Relaxed point defects in GaIn4As5 (I-4m2)

Each is one defect in a periodic cell, named by the atoms that it adds and removes. Nearby atoms may have rearranged, and its site needn't be the most stable one. Unless it was free, the lattice is the bulk crystal's, which may come from another functional.

In in place of one As atom (As24Ga5In21, charge -1, atomic moments summing to 0.6 μB), loosely relaxed in r2SCAN+rVV10:
50
Lattice="8.4662 4.2331 0 4.2331 -8.4662 0 2.1165 2.1165 -15.0404" pbc="T T T"
Ga 6.366 -1.973 -14.998
Ga 10.609 6.195 -14.987
In 6.341 -4.23 -13.752
As 10.69 -4.197 -13.74
As 10.485 -0.034 -13.728
As 6.323 0.123 -13.72
As 10.607 4.104 -13.71
In 8.583 -4.233 -12.198
In 8.411 0.008 -12.156
In 12.595 -0.005 -12.186
In 4.234 0.002 -12.142
In 8.515 4.242 -12.139
As 4.203 -2.124 -10.599
As 8.468 -2.116 -10.61
As 12.661 -2.108 -10.587
As 4.252 2.13 -10.602
As 8.457 2.118 -10.595
In 6.345 -6.338 -9.093
In 6.338 -2.13 -9.087
In 10.57 2.135 -9.054
In 10.556 -2.129 -9.046
In 6.348 2.086 -9.043
As 6.358 -4.236 -7.521
As 10.556 -4.248 -7.507
As 2.107 0.024 -7.521
As 6.36 -0.032 -7.501
As 10.59 0.006 -7.52
In 4.243 -4.234 -5.986
In 4.225 -0.005 -5.98
In 8.486 -0.008 -5.97
In 8.451 4.247 -5.99
In 8.455 -4.242 -5.949
As 8.459 2.131 -4.451
As 4.231 -6.344 -4.435
As 4.246 -2.122 -4.443
As 8.516 -2.115 -4.423
As 4.202 2.102 -4.42
In 6.317 -6.344 -2.855
In 2.115 -2.115 -2.918
In 6.377 -2.103 -2.916
In 6.339 2.121 -2.91
In 10.618 -2.115 -2.846
As 6.358 -4.192 -1.356
As 6.362 0.006 -1.359
As 10.607 -4.256 -1.333
As 2.128 -0.019 -1.341
As 10.594 0.027 -1.335
Ga 8.473 -4.227 -0.037
Ga 8.472 -0.072 -0.024
Ga 4.25 0.067 -0.027
